Relaxed structures from a DFT study of these cases:
- C in place of one Sc atom in the top plane of the Sc-terminated ScSi(010) surface; axes c < a < b
- C in place of one Sc atom 2.6 Å below the Sc-terminated ScSi(010) surface; axes c < a < b
- C in place of one Sc atom 4.8 Å below the Sc-terminated ScSi(010) surface; axes c < a < b

They can include metastable forms, forms that only their symmetry keeps from distorting, and reference structures, such as a clean host or a free molecule. Many lattices were held, and may come from another functional. Learned potentials proposed many of the starting structures, and made any amorphous part.

A slab (1 C, 23 Sc and 24 Si atoms), relaxed in rev-vdW-DF2 with the first 16 atoms held:
48
Lattice="7.9506 0 0 -3.9753 7.3165 0 0 0 26.1" pbc="T T F"
Sc 1.988 2.744 5.5
Sc 5.963 2.744 5.5
Sc -1.988 6.402 5.5
Sc 1.988 6.402 5.5
Si 0 0.915 6.062
Si 3.975 0.915 6.062
Si 0 4.573 6.062
Si 3.975 4.573 6.062
Si 0 2.744 7.682
Si 3.975 2.744 7.682
Si 0 6.402 7.682
Si 3.975 6.402 7.682
Sc 1.988 0.915 8.244
Sc 5.963 0.915 8.244
Sc -1.988 4.573 8.244
Sc 1.988 4.573 8.244
Sc -0.002 2.746 10.434
Sc 3.974 2.746 10.434
Sc -0.001 6.401 10.429
Sc 3.973 6.401 10.429
Si 1.986 0.917 11.002
Si 5.962 0.916 10.993
Si -1.989 4.57 10.997
Si 1.986 4.572 11
Si 1.986 2.749 12.63
Si 5.961 2.745 12.607
Si -1.989 6.398 12.604
Si 1.986 6.4 12.597
Sc 0.005 0.908 13.173
Sc 3.968 0.908 13.173
Sc -0.001 4.578 13.194
Sc 3.973 4.578 13.194
Sc 5.961 2.728 15.342
Sc 1.986 6.385 15.335
Sc -1.989 6.399 15.367
Sc 1.987 2.736 15.481
Si -0.03 0.889 15.893
Si 4.003 0.888 15.893
Si -0.023 4.587 15.978
Si 3.996 4.588 15.979
Si -0.131 6.468 17.539
Si 4.105 6.47 17.54
Si 0.15 2.64 17.679
Si 3.823 2.639 17.679
C 1.986 2.765 17.765
Sc 5.962 0.904 17.968
Sc -1.989 4.462 18.008
Sc 1.987 4.822 18.098

A slab (1 C, 23 Sc and 24 Si atoms), relaxed in rev-vdW-DF2 with the first 16 atoms held:
48
Lattice="7.9506 0 0 -3.9753 7.3165 0 0 0 26.1" pbc="T T F"
Sc 1.988 2.744 5.5
Sc 5.963 2.744 5.5
Sc -1.988 6.402 5.5
Sc 1.988 6.402 5.5
Si 0 0.915 6.062
Si 3.975 0.915 6.062
Si 0 4.573 6.062
Si 3.975 4.573 6.062
Si 0 2.744 7.682
Si 3.975 2.744 7.682
Si 0 6.402 7.682
Si 3.975 6.402 7.682
Sc 1.988 0.915 8.244
Sc 5.963 0.915 8.244
Sc -1.988 4.573 8.244
Sc 1.988 4.573 8.244
Sc -0.006 2.743 10.389
Sc 3.974 2.743 10.44
Sc -0.004 6.423 10.46
Sc 3.972 6.379 10.46
Si 1.969 0.905 11.003
Si 5.975 0.904 10.995
Si -1.976 4.581 10.995
Si 1.969 4.58 11.003
Si 1.906 2.743 12.548
Si 6.046 2.742 12.544
Si -1.992 6.399 12.649
Si 1.983 6.403 12.649
Sc 0.006 0.905 13.209
Sc 0.006 4.58 13.209
Sc 3.947 1.074 13.259
Sc 3.947 4.411 13.259
C 3.926 2.743 14.801
Sc 6.044 2.742 15.383
Sc -1.987 6.331 15.42
Sc 1.988 6.471 15.42
Si 3.865 1.144 15.934
Si 3.866 4.342 15.934
Si 0.084 0.902 16.005
Si 0.085 4.582 16.005
Si 0.038 2.742 17.57
Si 0.002 6.375 17.706
Si 3.977 6.426 17.707
Si 3.987 2.742 17.819
Sc 2.013 0.926 18.015
Sc 5.954 0.923 18.026
Sc -1.996 4.562 18.026
Sc 2.013 4.558 18.014

A slab (1 C, 23 Sc and 24 Si atoms), relaxed in rev-vdW-DF2 with the first 16 atoms held:
48
Lattice="7.9506 0 0 -3.9753 7.3165 0 0 0 26.1" pbc="T T F"
Sc 1.988 2.744 5.5
Sc 5.963 2.744 5.5
Sc -1.988 6.402 5.5
Sc 1.988 6.402 5.5
Si 0 0.915 6.062
Si 3.975 0.915 6.062
Si 0 4.573 6.062
Si 3.975 4.573 6.062
Si 0 2.744 7.682
Si 3.975 2.744 7.682
Si 0 6.402 7.682
Si 3.975 6.402 7.682
Sc 1.988 0.915 8.244
Sc 5.963 0.915 8.244
Sc -1.988 4.573 8.244
Sc 1.988 4.573 8.244
Sc -0.001 2.746 10.433
Sc 3.973 2.746 10.433
Sc -0.006 6.4 10.435
Sc 3.978 6.4 10.435
Si 1.986 0.904 10.992
Si 5.961 0.937 10.995
Si -1.989 4.565 11.008
Si 1.986 4.568 11.001
Si 1.986 2.716 12.579
Si 5.961 2.753 12.639
Si -1.989 6.386 12.627
Si 1.986 6.442 12.562
Sc 0.019 0.92 13.202
Sc 3.953 0.92 13.202
Sc 0.064 4.566 13.212
Sc 3.908 4.566 13.211
Sc 1.984 6.647 15.34
Sc 5.959 2.723 15.396
Sc -1.991 6.316 15.394
C 1.983 4.525 15.642
Si 0.121 4.424 15.9
Si 3.847 4.423 15.899
Si 0.109 1.001 15.998
Si 3.859 1.001 15.998
Si -0.007 6.413 17.57
Si 3.974 6.413 17.569
Si -0.028 2.699 17.734
Si 3.995 2.7 17.733
Sc 1.984 4.537 17.863
Sc 1.984 0.906 18.017
Sc -1.992 4.558 17.996
Sc 5.959 0.889 18.088

A slab (1 C, 23 Sc and 24 Si atoms), relaxed in rev-vdW-DF2 with the first 16 atoms held:
48
Lattice="7.9506 0 0 -3.9753 7.3165 0 0 0 26.1" pbc="T T F"
Sc 1.988 2.744 5.5
Sc 5.963 2.744 5.5
Sc -1.988 6.402 5.5
Sc 1.988 6.402 5.5
Si 0 0.915 6.062
Si 3.975 0.915 6.062
Si 0 4.573 6.062
Si 3.975 4.573 6.062
Si 0 2.744 7.682
Si 3.975 2.744 7.682
Si 0 6.402 7.682
Si 3.975 6.402 7.682
Sc 1.988 0.915 8.244
Sc 5.963 0.915 8.244
Sc -1.988 4.573 8.244
Sc 1.988 4.573 8.244
Sc -0.003 2.743 10.428
Sc 3.973 2.743 10.431
Sc -0.004 6.405 10.439
Sc 3.972 6.399 10.439
Si 1.981 0.918 11.001
Si 5.963 0.917 10.995
Si -1.988 4.569 10.996
Si 1.981 4.569 11
Si 1.98 2.744 12.616
Si 5.967 2.743 12.604
Si -1.991 6.405 12.626
Si 1.984 6.398 12.625
Sc -0.001 0.911 13.185
Sc 3.969 0.924 13.173
Sc -0.001 4.576 13.185
Sc 3.969 4.562 13.172
Sc 5.957 2.743 15.337
Sc -2.017 6.354 15.391
Sc 1.958 6.45 15.391
Si 3.87 1.09 15.915
Si 3.87 4.397 15.914
Si 0.019 0.918 15.964
Si 0.019 4.57 15.964
C 4.065 2.743 17.059
Si -0.038 2.744 17.585
Si -0.033 6.383 17.573
Si 3.943 6.421 17.572
Sc 2.09 1.073 17.954
Sc 5.778 1.065 18.028
Sc -2.174 4.422 18.028
Sc 2.091 4.413 17.954
Si 3.918 2.743 19.06

A slab (1 C, 23 Sc and 24 Si atoms), relaxed in rev-vdW-DF2 with the first 16 atoms held:
48
Lattice="7.9506 0 0 -3.9753 7.3165 0 0 0 26.1" pbc="T T F"
Sc 1.988 2.744 5.5
Sc 5.963 2.744 5.5
Sc -1.988 6.402 5.5
Sc 1.988 6.402 5.5
Si 0 0.915 6.062
Si 3.975 0.915 6.062
Si 0 4.573 6.062
Si 3.975 4.573 6.062
Si 0 2.744 7.682
Si 3.975 2.744 7.682
Si 0 6.402 7.682
Si 3.975 6.402 7.682
Sc 1.988 0.915 8.244
Sc 5.963 0.915 8.244
Sc -1.988 4.573 8.244
Sc 1.988 4.573 8.244
Sc -0.002 2.72 10.437
Sc 3.973 2.763 10.413
Sc 3.973 6.389 10.414
Sc -0.003 6.401 10.478
Si 1.998 0.924 11.036
Si 5.947 0.924 11.036
Si -1.983 4.556 10.951
Si 1.978 4.556 10.951
Si 1.844 2.821 12.588
Si 6.101 2.82 12.588
Si -1.787 6.295 12.623
Si 1.781 6.296 12.622
Sc 3.972 4.569 13.139
Sc -0.003 0.802 13.162
Sc 3.972 1.178 13.201
C -0.003 6.333 13.291
Sc -1.867 6.377 15.288
Sc 1.858 6.377 15.287
Sc 1.969 2.702 15.364
Sc 5.973 2.702 15.364
Si -0.005 0.855 15.893
Si 3.971 4.567 15.877
Si 3.971 0.955 15.99
Si -0.005 4.483 15.955
Si -0.005 2.688 17.61
Si 3.971 2.742 17.6
Si -0.004 6.375 17.585
Si 3.971 6.365 17.573
Sc 1.969 0.878 17.991
Sc 5.973 0.878 17.991
Sc -1.999 4.548 17.969
Sc 1.99 4.548 17.969

A slab (1 C, 23 Sc and 24 Si atoms), relaxed in rev-vdW-DF2 with the first 16 atoms held:
48
Lattice="7.9506 0 0 -3.9753 7.3165 0 0 0 26.1" pbc="T T F"
Sc 1.988 2.744 5.5
Sc 5.963 2.744 5.5
Sc -1.988 6.402 5.5
Sc 1.988 6.402 5.5
Si 0 0.915 6.062
Si 3.975 0.915 6.062
Si 0 4.573 6.062
Si 3.975 4.573 6.062
Si 0 2.744 7.682
Si 3.975 2.744 7.682
Si 0 6.402 7.682
Si 3.975 6.402 7.682
Sc 1.988 0.915 8.244
Sc 5.963 0.915 8.244
Sc -1.988 4.573 8.244
Sc 1.988 4.573 8.244
Sc 0.004 2.745 10.451
Sc 3.962 2.761 10.457
Sc 0.004 6.401 10.451
Sc 3.962 6.385 10.457
Si 1.985 4.573 10.901
Si 1.97 0.892 10.998
Si 5.944 0.938 10.998
Si -1.963 4.573 11.025
Si 6.051 2.757 12.599
Si -1.899 6.389 12.599
Si 1.857 2.933 12.653
Si 1.857 6.213 12.653
Sc -0.017 0.837 13.174
Sc 3.958 0.993 13.174
Sc 4.036 4.573 13.197
C 1.929 4.573 13.788
Sc 1.919 2.912 15.315
Sc 1.919 6.234 15.315
Sc 5.938 2.742 15.39
Sc -2.013 6.404 15.39
Si -0.036 0.915 15.926
Si 3.939 0.915 15.926
Si 4.015 4.573 16.045
Si -0.11 4.573 16.07
Si -0.053 2.733 17.647
Si 3.957 2.735 17.65
Si -0.053 6.413 17.647
Si 3.957 6.41 17.649
Sc 1.952 0.945 17.996
Sc 5.928 0.884 17.996
Sc 1.959 4.573 18.029
Sc -2.032 4.573 18.144

A slab (1 C, 23 Sc and 24 Si atoms), relaxed in rev-vdW-DF2 with the first 16 atoms held:
48
Lattice="7.9506 0 0 -3.9753 7.3165 0 0 0 26.1" pbc="T T F"
Sc 1.988 2.744 5.5
Sc 5.963 2.744 5.5
Sc -1.988 6.402 5.5
Sc 1.988 6.402 5.5
Si 0 0.915 6.062
Si 3.975 0.915 6.062
Si 0 4.573 6.062
Si 3.975 4.573 6.062
Si 0 2.744 7.682
Si 3.975 2.744 7.682
Si 0 6.402 7.682
Si 3.975 6.402 7.682
Sc 1.988 0.915 8.244
Sc 5.963 0.915 8.244
Sc -1.988 4.573 8.244
Sc 1.988 4.573 8.244
Sc 3.974 2.733 10.442
Sc -0.002 6.382 10.447
Sc 3.974 6.394 10.397
Sc -0.002 2.758 10.453
Si 1.983 0.918 11.01
Si 5.964 0.917 11.01
Si -1.994 4.561 10.987
Si 1.99 4.56 10.987
Si -1.971 6.37 12.542
Si 1.967 6.37 12.543
Si 1.926 2.774 12.606
Si 6.021 2.774 12.606
Sc 3.973 0.842 13.223
Sc -0.002 0.894 13.165
Sc 3.974 4.583 13.171
C -0.001 6.598 14.83
Sc -2.102 6.537 15.326
Sc 2.1 6.537 15.326
Sc 1.975 2.846 15.373
Sc 5.973 2.845 15.373
Si -0.001 4.869 15.724
Si 3.974 0.948 15.962
Si -0.001 1.087 15.975
Si 3.974 4.625 15.956
Si 3.974 6.504 17.591
Si -0.001 2.818 17.723
Si 3.974 2.881 17.716
Si -0.002 6.502 17.693
Sc 2.002 1.022 18.024
Sc 5.946 1.022 18.023
Sc -1.947 4.685 17.952
Sc 1.944 4.685 17.952
